Relaxed point defects in Hf4ZrN5 (I4/m)

Each is one defect in a periodic cell, named by the atoms that it adds and removes. Nearby atoms may have rearranged, and its site needn't be the most stable one. Unless it was free, the lattice is the bulk crystal's, which may come from another functional.

Nb in place of one N atom (Hf32N39NbZr8), relaxed in r2SCAN:
80
Lattice="-7.1798 7.1798 0 7.1798 0 9.0657 14.3596 14.3596 18.1314" pbc="T T T"
N -1.357 4.351 2.25
Hf -5.008 7.924 2.275
Hf 1.444 2.86 4.539
N -2.191 6.47 4.531
Hf -2.862 8.626 4.516
Zr -0.014 7.232 4.604
N 0.726 4.972 4.703
N -1.45 11.494 6.679
N 4.306 1.387 6.784
Zr 3.531 3.555 6.758
Hf 0.719 5.032 6.831
N 2.849 5.766 6.808
N 0.01 7.187 6.832
Hf 2.181 7.873 6.751
Hf -0.74 9.338 6.809
Hf 5.377 4.359 8.811
Hf 1.718 9.825 8.827
N 6.466 2.222 9.037
N 4.922 6.491 9.036
Hf 2.81 5.731 9.066
Zr 7.185 7.118 9.078
Zr 0.019 7.185 9.072
N 2.237 7.78 9.084
Hf 4.368 8.589 9.067
Nb 0.428 11.651 9.574
N 8.601 2.908 11.309
Hf 5.059 6.417 11.327
N 4.331 8.577 11.322
Hf 6.438 9.352 11.333
Zr 3.568 10.78 11.321
N 5.774 11.522 11.321
Hf 2.187 15.153 11.333
N 7.182 7.308 11.393
N 2.976 13.036 11.394
Hf 8.062 5.343 11.685
N 9.401 7.948 13.601
N 6.461 9.4 13.591
Hf 8.636 10.067 13.586
N 3.6 10.786 13.574
Hf 5.753 11.511 13.574
N 7.913 12.183 13.601
N 5.021 13.658 13.574
Hf 4.356 15.824 13.575
Hf 10.098 5.77 13.659
Hf 12.214 6.469 15.825
N 11.526 8.578 15.84
N 8.605 10.003 15.754
Zr 10.809 10.778 15.831
N 10.067 12.95 15.843
N 7.17 14.368 15.849
Hf 6.455 16.517 15.85
Hf 7.914 12.195 15.914
Hf 9.322 15.059 15.876
N 5.792 18.688 15.878
N 13.629 9.354 18.121
N 10.882 10.742 18.107
Hf 12.916 11.528 18.138
Hf 10.004 12.89 18.146
N 12.159 13.64 18.123
N 9.367 15.097 18.138
Hf 11.501 15.792 18.125
Hf 8.588 17.211 18.137
N 10.622 17.869 18.139
N 7.884 19.336 18.139
N 15.745 10.073 20.393
Hf 15.091 12.219 20.378
Hf 12.235 13.665 20.387
N 14.39 14.39 20.386
N 11.534 15.783 20.382
Hf 13.663 16.576 20.365
Zr 10.774 17.949 20.39
N 10.049 20.145 20.394
Hf 17.223 12.933 22.642
Zr 14.378 14.375 22.637
N 10.78 17.969 22.642
N 16.559 15.089 22.669
N 13.656 16.568 22.652
Hf 12.923 18.69 22.678
Hf 19.387 13.642 24.934
N 15.73 17.203 24.942

La in place of one Hf atom (Hf31LaN40Zr8), relaxed in r2SCAN:
80
Lattice="-7.1798 7.1798 0 7.1798 0 9.0657 14.3596 14.3596 18.1314" pbc="T T T"
Zr -7.171 7.174 0.001
N -1.401 4.32 2.275
Hf -5.016 7.906 2.28
N 0.73 4.99 4.544
N -2.192 6.454 4.533
Hf -2.861 8.617 4.536
N -3.585 10.771 4.538
Hf 1.438 2.86 4.584
N 4.315 1.389 6.802
Zr 3.597 3.582 6.801
Hf 0.747 5.036 6.802
N 2.876 5.779 6.798
N 0.002 7.175 6.793
Hf 2.164 7.906 6.788
Hf -0.735 9.329 6.787
N -1.401 11.5 6.793
N 6.289 2.139 9.067
Hf 5.737 4.318 9.067
Hf 2.887 5.701 9.067
N 4.998 6.449 9.067
N 2.262 7.739 9.067
Hf 4.334 8.621 9.067
La 1.448 10.041 9.067
N 0.665 12.341 9.067
Hf 7.908 5.033 11.349
Hf 5.03 6.448 11.332
N 7.174 7.187 11.33
N 4.33 8.577 11.342
Hf 6.445 9.344 11.33
Zr 3.596 10.778 11.343
N 5.793 11.508 11.33
N 2.866 12.974 11.339
Hf 2.146 15.087 11.332
N 8.574 2.86 11.513
Hf 8.618 10.04 13.549
Hf 10.041 5.74 13.6
Zr 7.182 7.184 13.597
N 9.377 7.905 13.594
N 6.448 9.375 13.59
Hf 5.749 11.505 13.595
N 7.91 12.17 13.59
N 4.988 13.634 13.601
Hf 4.319 15.796 13.597
N 8.574 10.039 15.686
Hf 12.21 6.448 15.867
N 11.51 8.577 15.858
Zr 10.775 10.778 15.856
Hf 7.909 12.213 15.851
N 10.046 12.974 15.86
N 7.174 14.366 15.87
Hf 9.326 15.087 15.867
Hf 6.445 16.524 15.869
N 5.793 18.688 15.869
Zr 14.341 7.226 18.133
N 13.634 9.407 18.133
N 10.948 10.833 18.132
Hf 12.971 11.529 18.133
Hf 10.041 12.928 18.133
N 12.168 13.64 18.133
N 9.339 15.08 18.133
Hf 11.459 15.778 18.132
Hf 8.619 17.222 18.132
N 10.778 17.918 18.133
N 7.95 19.356 18.133
N 15.756 10.044 20.369
Hf 15.107 12.216 20.397
Hf 12.21 13.631 20.399
N 14.362 14.354 20.406
N 11.494 15.749 20.397
Hf 13.625 16.509 20.412
Zr 10.776 17.941 20.399
N 10.056 20.139 20.401
Hf 17.221 12.92 22.665
Zr 14.362 14.364 22.668
N 16.557 15.085 22.671
N 13.628 16.555 22.675
N 10.775 17.951 22.661
Hf 12.929 18.685 22.67
Hf 19.39 13.631 24.932
N 15.756 17.224 24.961

La in place of one Zr atom (Hf32LaN40Zr7), relaxed in r2SCAN:
80
Lattice="-7.1798 7.1798 0 7.1798 0 9.0657 14.3596 14.3596 18.1314" pbc="T T T"
N -1.402 4.328 2.266
Hf -5.013 7.922 2.284
Hf 1.441 2.858 4.535
N 0.731 4.987 4.529
N -2.191 6.454 4.529
Hf -2.854 8.619 4.53
N 0.004 7.182 6.649
N 4.312 1.399 6.792
Zr 3.593 3.591 6.802
Hf 0.742 5.018 6.786
N 2.874 5.784 6.793
Hf 2.167 7.922 6.784
Hf -0.737 9.344 6.786
N -1.402 11.508 6.802
N 6.404 2.323 9.067
N 3.593 3.591 9.067
Hf 5.732 4.359 9.067
Hf 2.88 5.743 9.067
N 4.987 6.482 9.067
La 0.003 7.182 9.067
N 2.324 7.961 9.067
Hf 4.36 8.632 9.066
Hf 1.442 10.058 9.067
N 0.704 12.165 9.067
N 8.58 2.873 11.34
Hf 7.906 5.022 11.334
Hf 5.024 6.459 11.335
N 7.183 7.181 11.304
N 4.33 8.586 11.331
Hf 6.46 9.341 11.334
Zr 3.593 10.771 11.334
N 5.785 11.49 11.34
N 2.857 12.956 11.332
Hf 2.163 15.084 11.334
Hf 10.039 5.744 13.598
Zr 7.183 7.181 13.55
N 9.377 7.909 13.593
N 6.455 9.376 13.595
Hf 8.621 10.038 13.598
N 3.593 10.772 13.601
Hf 5.746 11.506 13.602
N 7.911 12.167 13.605
N 4.988 13.633 13.604
Zr 7.183 14.361 13.649
Hf 4.326 15.799 13.603
Hf 12.203 6.459 15.865
N 11.51 8.587 15.868
N 8.58 10.053 15.859
Zr 10.772 10.771 15.866
Hf 7.905 12.202 15.865
N 10.037 12.956 15.867
N 7.183 14.361 15.895
Hf 9.343 15.084 15.866
Hf 6.461 16.521 15.865
N 5.785 18.67 15.859
N 13.663 9.378 18.133
N 10.774 10.772 18.133
Hf 12.924 11.485 18.132
Hf 10.006 12.91 18.132
N 12.041 13.582 18.133
Zr 7.183 14.361 18.132
N 9.379 15.062 18.133
Hf 11.487 15.8 18.132
Hf 8.634 17.184 18.132
N 7.963 19.22 18.133
N 15.767 10.036 20.398
Hf 15.102 12.198 20.414
Hf 12.2 13.622 20.413
N 11.492 15.759 20.407
Hf 13.623 16.524 20.414
Zr 10.772 17.951 20.397
N 10.054 20.144 20.406
N 14.363 14.362 20.55
Hf 17.219 12.923 22.667
N 16.557 15.089 22.672
N 13.635 16.556 22.671
N 10.773 17.951 22.664
Hf 12.925 18.685 22.663
Hf 19.38 13.622 24.918
N 15.767 17.215 24.933

La in place of one N atom (Hf32LaN39Zr8), relaxed in r2SCAN:
80
Lattice="-7.1798 7.1798 0 7.1798 0 9.0657 14.3596 14.3596 18.1314" pbc="T T T"
N -1.442 4.491 2.276
Hf 1.418 2.811 4.503
N 3.576 3.573 4.517
N 0.706 4.946 4.524
N -2.205 6.461 4.533
Hf -2.831 8.619 4.56
N 4.319 1.376 6.793
Zr 3.564 3.565 6.786
Hf 0.728 5.012 6.774
N 2.849 5.759 6.793
N -0.005 7.163 6.846
Hf 2.155 7.903 6.784
Hf -0.744 9.319 6.79
N -1.415 11.478 6.796
N 2.25 7.91 8.948
N 6.419 2.234 8.964
N 3.565 3.607 9.043
Hf 5.736 4.37 9.018
Hf 4.373 8.648 9.017
Hf 2.839 5.739 9.05
N 4.996 6.473 9.062
Zr 7.201 7.189 9.1
Hf 1.437 10.013 9.098
N 0.724 12.158 9.075
Hf 2.587 7.91 11.121
N 8.555 2.877 11.304
Hf 7.911 5.047 11.34
N 7.204 7.194 11.337
N 4.502 8.66 11.345
Hf 6.495 9.344 11.349
Zr 3.594 10.772 11.316
N 5.766 11.443 11.325
N 2.894 12.95 11.326
Hf 2.152 15.052 11.342
Hf 5.091 6.485 11.352
Hf 9.995 5.723 13.604
Zr 7.197 7.164 13.589
N 9.398 7.894 13.596
N 6.473 9.358 13.602
Hf 8.632 10 13.611
Hf 5.742 11.47 13.599
N 4.877 13.559 13.65
Hf 4.354 15.776 13.574
N 7.929 12.033 13.66
Zr 7.063 14.104 13.934
N 11.499 8.568 15.84
Hf 12.165 6.431 15.891
N 8.571 10.016 15.876
Zr 10.768 10.758 15.855
Hf 7.94 12.157 15.898
N 10.049 12.947 15.865
Hf 9.351 15.087 15.883
Hf 6.437 16.529 15.876
N 5.78 18.675 15.869
N 7.179 14.357 16.024
N 13.663 9.385 18.141
N 10.782 10.786 18.115
Hf 12.948 11.513 18.126
Hf 10.021 12.913 18.124
N 12.129 13.613 18.097
N 9.373 15.078 18.141
Hf 11.475 15.786 18.109
Hf 8.625 17.203 18.104
N 7.925 19.312 18.096
Zr 14.35 14.347 18.166
Hf 13.311 16.841 20.2
N 15.776 10.063 20.383
Hf 15.079 12.193 20.41
Hf 12.2 13.604 20.405
N 11.377 15.77 20.378
Zr 10.737 17.976 20.39
N 10.137 20.103 20.375
La 14.593 14.859 20.754
N 13.599 16.538 22.648
Hf 17.174 12.962 22.655
N 16.559 15.068 22.65
N 10.765 17.952 22.656
Hf 12.914 18.701 22.694
Hf 19.382 13.61 24.908
N 15.738 17.208 24.911

Ir in place of one Hf atom (Hf31IrN40Zr8), relaxed in r2SCAN:
80
Lattice="-7.1798 7.1798 0 7.1798 0 9.0657 14.3596 14.3596 18.1314" pbc="T T T"
Hf -5.029 7.98 2.233
N -1.405 4.317 2.269
N 0.723 4.997 4.534
N -2.199 6.458 4.54
Hf -2.871 8.626 4.547
Hf 1.435 2.864 4.611
N 4.321 1.39 6.812
Zr 3.59 3.576 6.788
Hf 0.743 5.055 6.809
N 2.861 5.804 6.797
N 0.009 7.202 6.802
Hf 2.151 7.98 6.835
Hf -0.702 9.357 6.845
N -1.405 11.497 6.799
N 6.28 2.176 9.067
Hf 5.799 4.295 9.067
Hf 2.878 5.659 9.067
N 5.002 6.427 9.067
Zr 0.022 7.29 9.067
N 2.192 7.638 9.067
Hf 4.412 8.559 9.067
Ir 2.132 9.638 9.067
N 0.67 12.257 9.067
Hf 7.906 4.985 11.299
Hf 5.024 6.438 11.342
N 7.17 7.171 11.332
Hf 6.438 9.356 11.329
Zr 3.542 10.76 11.308
N 5.764 11.515 11.328
N 2.85 12.964 11.332
Hf 2.132 15.09 11.338
N 4.337 8.564 11.353
N 8.515 2.905 11.509
Hf 8.615 10.044 13.522
Hf 10.027 5.736 13.598
Zr 7.18 7.196 13.596
N 9.369 7.912 13.628
N 6.441 9.379 13.604
N 3.589 10.775 13.564
N 10.768 10.775 13.636
Hf 5.75 11.507 13.6
N 7.902 12.177 13.6
N 4.981 13.638 13.594
Hf 4.309 15.806 13.587
N 8.515 10.085 15.691
N 11.517 8.564 15.846
Hf 12.203 6.438 15.857
Zr 10.722 10.759 15.892
Hf 7.906 12.164 15.9
N 10.03 12.964 15.868
N 7.17 14.351 15.867
Hf 9.312 15.09 15.862
Hf 6.438 16.535 15.87
N 5.764 18.694 15.871
N 13.613 9.41 18.133
N 10.904 10.969 18.132
Hf 12.965 11.515 18.133
Hf 9.958 12.924 18.133
N 12.185 13.658 18.133
Zr 7.187 14.421 18.132
N 9.341 15.065 18.133
Hf 11.405 15.815 18.133
Hf 8.596 17.198 18.133
N 10.774 17.942 18.133
N 7.901 19.385 18.132
N 15.748 10.062 20.368
Hf 15.102 12.234 20.39
Hf 12.203 13.64 20.39
N 14.368 14.382 20.397
N 11.501 15.749 20.388
Hf 13.657 16.537 20.354
Zr 10.769 17.936 20.412
N 10.041 20.164 20.402
N 16.549 15.092 22.637
Hf 17.207 12.916 22.667
Zr 14.36 14.375 22.669
N 13.621 16.559 22.661
Hf 12.93 18.687 22.665
Hf 19.383 13.64 24.941
N 15.748 17.241 24.963

Ir in place of one Zr atom (Hf32IrN40Zr7), relaxed in r2SCAN:
80
Lattice="-7.1798 7.1798 0 7.1798 0 9.0657 14.3596 14.3596 18.1314" pbc="T T T"
Ir -6.637 7.367 0.565
N -1.395 4.297 2.257
Hf -4.939 7.948 2.347
Hf 1.427 2.859 4.548
N 0.722 4.986 4.538
N -2.191 6.452 4.536
Hf -2.825 8.618 4.552
N -0.04 7.167 6.706
N 4.311 1.394 6.8
Zr 3.582 3.595 6.806
Hf 0.709 5.07 6.822
N 2.846 5.786 6.809
Hf 2.086 7.897 6.787
Hf -0.738 9.283 6.82
N -1.414 11.495 6.791
N 2.366 7.976 8.945
N 6.341 2.302 9.004
Hf 4.381 8.623 9.045
N 3.572 3.605 9.061
Hf 5.729 4.385 9.057
Hf 2.793 5.774 9.079
N 4.944 6.467 9.062
Hf 1.384 9.987 9.079
N 3.577 10.77 9.058
N 0.703 12.111 9.069
Hf 7.902 5.022 11.334
Hf 5.026 6.454 11.326
N 7.176 7.188 11.283
N 4.339 8.59 11.33
Hf 6.459 9.352 11.323
Zr 3.598 10.777 11.319
N 5.799 11.512 11.324
N 2.861 12.956 11.316
Hf 2.165 15.087 11.331
N 8.591 2.885 11.361
Zr 7.186 7.18 13.523
Hf 10.019 5.753 13.591
N 9.378 7.909 13.597
N 6.457 9.378 13.602
Hf 8.605 10.026 13.584
N 3.594 10.778 13.598
Hf 5.747 11.515 13.599
N 7.908 12.165 13.576
N 4.974 13.629 13.586
Hf 4.33 15.791 13.588
Zr 7.175 14.355 13.668
N 11.495 8.584 15.845
Hf 12.176 6.458 15.873
N 8.567 10.035 15.873
Zr 10.767 10.768 15.867
Hf 7.886 12.182 15.872
N 10.031 12.946 15.864
N 7.164 14.363 15.869
Hf 9.343 15.076 15.862
Hf 6.459 16.536 15.867
N 5.779 18.674 15.852
N 13.637 9.394 18.125
Hf 12.947 11.554 18.115
Hf 9.961 12.916 18.11
N 12.059 13.585 18.09
Zr 7.181 14.347 18.11
N 9.401 15.064 18.13
Hf 11.535 15.748 18.119
Hf 8.616 17.146 18.119
N 7.907 19.202 18.069
Hf 15.097 12.243 20.338
Hf 12.211 13.625 20.322
Hf 13.645 16.482 20.34
N 15.759 10.065 20.38
N 11.512 15.752 20.386
Zr 10.775 17.943 20.384
N 10.065 20.138 20.428
N 14.258 14.325 20.6
N 13.626 16.551 22.641
Hf 17.21 12.917 22.678
N 16.559 15.092 22.672
N 10.768 17.946 22.661
Hf 12.927 18.692 22.654
N 15.763 17.223 24.932
Hf 19.421 13.626 24.957

Ir in place of one N atom (Hf32IrN39Zr8), relaxed in r2SCAN:
80
Lattice="-7.1798 7.1798 0 7.1798 0 9.0657 14.3596 14.3596 18.1314" pbc="T T T"
N -1.428 4.394 2.266
Hf -4.849 7.98 2.266
Hf 1.411 2.833 4.521
N 3.59 3.59 4.54
N 0.719 4.975 4.534
N -2.204 6.46 4.534
Hf -2.843 8.629 4.545
N 0 7.18 6.719
N 4.321 1.4 6.801
Zr 3.59 3.59 6.799
Hf 0.736 5.016 6.789
N 2.859 5.78 6.801
Hf 2.163 7.916 6.789
Hf -0.736 9.343 6.789
N -1.4 11.501 6.798
Zr 0 7.18 8.891
N 6.431 2.23 9.033
N 2.23 7.928 9.033
N 3.59 3.59 9.059
Hf 5.731 4.336 9.054
Hf 2.833 5.769 9.077
N 4.975 6.46 9.065
Zr 7.18 7.18 9.079
Hf 4.336 8.629 9.054
Hf 1.411 10.013 9.077
N 0.719 12.155 9.065
N 8.587 2.919 11.332
Hf 7.9 5.041 11.332
Hf 5.041 6.459 11.332
N 7.18 7.18 11.332
N 4.394 8.607 11.332
Hf 6.459 9.318 11.332
Zr 3.59 10.77 11.332
N 5.772 11.44 11.332
N 2.785 12.932 11.332
Hf 2.138 15.08 11.332
Hf 10.023 5.731 13.61
Zr 7.18 7.18 13.585
N 9.384 7.899 13.6
N 6.46 9.384 13.6
Hf 8.629 10.023 13.61
N 10.77 10.77 13.606
Hf 5.769 11.526 13.587
N 7.928 12.129 13.631
N 4.95 13.611 13.631
Hf 4.347 15.771 13.587
Zr 7.18 14.36 13.774
Hf 12.196 6.444 15.875
N 11.501 8.58 15.863
N 8.58 10.039 15.867
Zr 10.77 10.77 15.865
Hf 7.916 12.196 15.875
N 10.039 12.96 15.863
N 7.18 14.36 15.945
Hf 9.343 15.095 15.875
Hf 6.444 16.523 15.875
N 5.78 18.68 15.867
N 13.64 9.384 18.13
N 10.77 10.77 18.124
Hf 12.949 11.526 18.143
Hf 10.023 12.911 18.12
N 12.129 13.611 18.099
N 9.384 15.079 18.13
Hf 11.526 15.771 18.143
Hf 8.629 17.203 18.12
N 7.928 19.309 18.099
N 15.787 9.965 20.398
Hf 15.16 12.029 20.398
Hf 12.029 13.559 20.398
Ir 14.36 14.36 20.398
N 11.44 15.767 20.398
Hf 13.559 16.69 20.398
Zr 10.77 17.949 20.398
N 10.099 20.132 20.398
Hf 17.193 12.949 22.652
N 16.59 15.108 22.697
N 13.611 16.59 22.697
Hf 12.911 18.696 22.676
Hf 19.376 13.624 24.921
N 15.759 17.219 24.929
